Relaxed structures: P42/mnm MgH2(110) on C2/m Ga2O3(100)

2 cells of MgH2(110) on 2 of Ga2O3(100), with [001] along [001]; the film is strained by −2.8% and −3.8% in the plane and +0.6% along its normal. The learned potential PET-MAD placed the film on the substrate, for up to three pairs of terminations. DFT then relaxed up to 6 Å on each side of the interface, with the rest of the substrate held and the rest of the film rigid, and the same atoms of each slab alone.

The interface (32 Ga, 48 H, 24 Mg and 48 O atoms), relaxed in r2SCAN+rVV10:
152
Lattice="0 5.807 0 -6.0793 0 0 0 0 56" pbc="T T F"
O -4.562 1.219 7.261
O -1.522 1.219 7.261
O -4.56 4.522 7.28
O -1.52 4.522 7.28
Ga -3.042 5.777 7.538
Ga -0.002 5.777 7.538
Ga -4.56 2.866 8.139
Ga -1.52 2.866 8.139
O -3.04 2.854 9.201
O 0 2.854 9.201
O -3.04 5.8 9.429
O 0 5.8 9.429
Ga -4.559 5.769 10.444
Ga -1.52 5.769 10.444
Ga -3.042 2.958 11.15
Ga -0.002 2.958 11.15
O -4.561 4.153 11.285
O -1.522 4.153 11.285
O -4.561 1.573 11.354
O -1.521 1.573 11.354
O -3.04 2.749 13.173
O 0 2.749 13.173
O -3.04 0.141 13.261
O 0 0.141 13.261
Ga -4.559 1.353 13.341
Ga -1.52 1.353 13.341
Ga -3.04 4.341 14.149
Ga 0 4.341 14.149
O -4.559 4.299 15.188
O -1.52 4.299 15.188
O -4.559 1.485 15.271
O -1.52 1.485 15.271
Ga -3.04 1.442 16.31
Ga 0 1.442 16.31
Ga -4.559 4.431 17.118
Ga -1.52 4.431 17.118
O -3.04 5.643 17.198
O 0 5.643 17.198
O -3.04 3.035 17.286
O 0 3.035 17.286
O -4.559 4.206 19.115
O -1.52 4.206 19.115
O -4.559 1.599 19.203
O -1.52 1.599 19.203
Ga -3.04 2.811 19.283
Ga 0 2.811 19.283
Ga -4.559 5.799 20.09
Ga -1.52 5.799 20.09
O -3.04 5.756 21.129
O 0 5.756 21.129
O -3.04 2.943 21.213
O 0 2.943 21.213
Ga -4.559 2.9 22.252
Ga -1.52 2.9 22.252
Ga -3.04 0.081 23.059
Ga 0 0.081 23.059
O -4.559 1.293 23.139
O -1.52 1.293 23.139
O -4.559 4.492 23.227
O -1.52 4.492 23.227
O -3.043 5.66 25.038
O -3.045 3.051 25.114
O -6.076 5.669 25.058
O -6.073 3.054 25.158
Ga -4.557 4.267 25.217
Ga -1.522 4.257 25.208
Ga -3.04 1.448 25.994
Ga -6.075 1.449 26.052
O -1.542 1.394 27.044
O -4.533 1.405 27.069
O -4.543 4.397 27.149
O -1.535 4.393 27.119
Ga -0.009 4.325 28.145
Ga -3.027 4.431 28.175
O -0.023 2.659 28.899
Ga -4.562 1.474 28.995
Ga -1.499 1.461 28.98
O -0.047 0.034 29.196
O -2.995 0.206 29.182
O -2.992 2.881 29.225
H -4.705 1.249 30.62
H -4.931 3.757 30.639
H -1.379 1.768 30.862
Mg -3.018 3.701 31.224
H -1.555 4.901 31.26
Mg -5.734 5.295 31.261
Mg -2.683 0.683 31.721
Mg -5.567 2.418 31.803
H -3.921 5.238 31.928
H -3.642 2.252 32.112
H -5.917 0.819 32.698
H -5.886 3.857 32.86
H -2.356 0.793 33.545
H -2.473 3.75 33.476
H -4.432 2.267 34.611
Mg -2.563 2.295 34.721
H -4.421 5.21 34.696
Mg -5.645 0.82 34.767
H -0.708 2.279 34.804
Mg -5.629 3.751 34.767
Mg -2.56 5.159 34.762
H -0.716 5.19 34.866
H -2.559 0.825 36.014
H -2.559 3.728 36.014
H -5.6 0.826 36.691
H -5.6 3.73 36.691
Mg -2.561 0.827 37.942
Mg -5.6 2.28 37.943
H -3.751 2.283 37.945
H -1.369 2.274 37.937
Mg -2.561 3.73 37.942
Mg -5.6 5.183 37.943
H -3.751 5.186 37.945
H -1.369 5.177 37.937
H -5.599 0.825 39.193
H -5.599 3.728 39.193
H -2.561 0.826 39.87
H -2.561 3.73 39.87
Mg -5.601 0.827 41.121
H -4.409 2.274 41.116
Mg -2.56 2.28 41.122
H -0.711 2.283 41.124
Mg -5.601 3.73 41.121
H -4.409 5.177 41.116
Mg -2.56 5.183 41.122
H -0.711 5.186 41.124
H -2.559 0.825 42.371
H -2.559 3.728 42.371
H -5.6 0.826 43.049
H -5.6 3.73 43.049
Mg -5.604 2.278 44.236
Mg -5.604 5.182 44.236
H -3.761 2.276 44.276
H -1.367 2.275 44.279
H -3.761 5.179 44.276
H -1.367 5.178 44.279
Mg -2.564 0.824 44.368
Mg -2.564 3.728 44.368
H -5.603 0.824 45.483
H -5.603 3.727 45.483
H -2.556 0.82 46.289
H -2.556 3.724 46.289
Mg -5.605 0.826 47.319
Mg -5.605 3.729 47.319
H -4.453 2.276 47.564
H -0.677 2.277 47.565
H -4.453 5.18 47.564
H -0.677 5.181 47.565
Mg -2.565 2.276 47.721
Mg -2.565 5.179 47.721
H -2.566 0.823 48.846
H -2.566 3.727 48.846

The strained slab of P42/mnm MgH2(110) alone (48 H and 24 Mg atoms), relaxed in r2SCAN+rVV10:
72
Lattice="0 5.807 0 -6.0793 0 0 0 0 32" pbc="T T F"
H -5.397 3.708 6.696
H -4.805 0.804 6.865
H -1.464 2.17 7.582
H -1.464 5.246 7.582
Mg -5.558 2.271 7.848
Mg -5.558 5.145 7.848
Mg -2.826 0.804 8.064
Mg -2.405 3.708 8.239
H -3.735 2.403 8.38
H -3.735 5.013 8.38
H -5.729 0.805 9.182
H -5.946 3.708 9.187
H -2.447 0.806 9.95
H -2.364 3.71 10.06
Mg -5.608 0.806 11.146
H -4.408 2.272 11.118
H -4.408 5.147 11.118
Mg -2.555 2.251 11.241
Mg -5.643 3.71 11.15
Mg -2.555 5.169 11.241
H -0.708 2.242 11.275
H -0.708 5.178 11.275
H -2.563 0.807 12.45
H -2.563 3.71 12.45
H -5.604 0.808 13.128
H -5.604 3.712 13.128
Mg -2.565 0.809 14.379
Mg -5.604 2.262 14.38
H -3.755 2.264 14.382
H -1.373 2.255 14.374
Mg -2.565 3.712 14.379
Mg -5.604 5.165 14.38
H -3.755 5.168 14.382
H -1.373 5.159 14.374
H -5.603 0.807 15.629
H -5.603 3.71 15.629
H -2.564 0.808 16.307
H -2.564 3.712 16.307
Mg -5.605 0.809 17.558
H -4.413 2.255 17.553
Mg -2.564 2.262 17.558
H -0.715 2.264 17.561
Mg -5.605 3.712 17.558
H -4.413 5.159 17.553
Mg -2.564 5.165 17.558
H -0.715 5.168 17.561
H -2.563 0.807 18.808
H -2.563 3.71 18.808
H -5.604 0.808 19.485
H -5.604 3.712 19.485
Mg -5.607 2.26 20.673
H -3.764 2.257 20.713
H -1.371 2.257 20.716
Mg -5.607 5.163 20.673
H -3.764 5.161 20.713
H -1.371 5.16 20.716
Mg -2.568 0.806 20.805
Mg -2.568 3.71 20.805
H -5.607 0.806 21.92
H -5.607 3.709 21.92
H -2.56 0.802 22.726
H -2.56 3.706 22.726
Mg -5.608 0.808 23.755
Mg -5.608 3.711 23.755
H -4.457 2.258 24.001
H -0.681 2.259 24.002
H -4.457 5.162 24.001
H -0.681 5.163 24.002
Mg -2.569 2.257 24.157
Mg -2.569 5.161 24.157
H -2.569 0.805 25.283
H -2.569 3.708 25.283
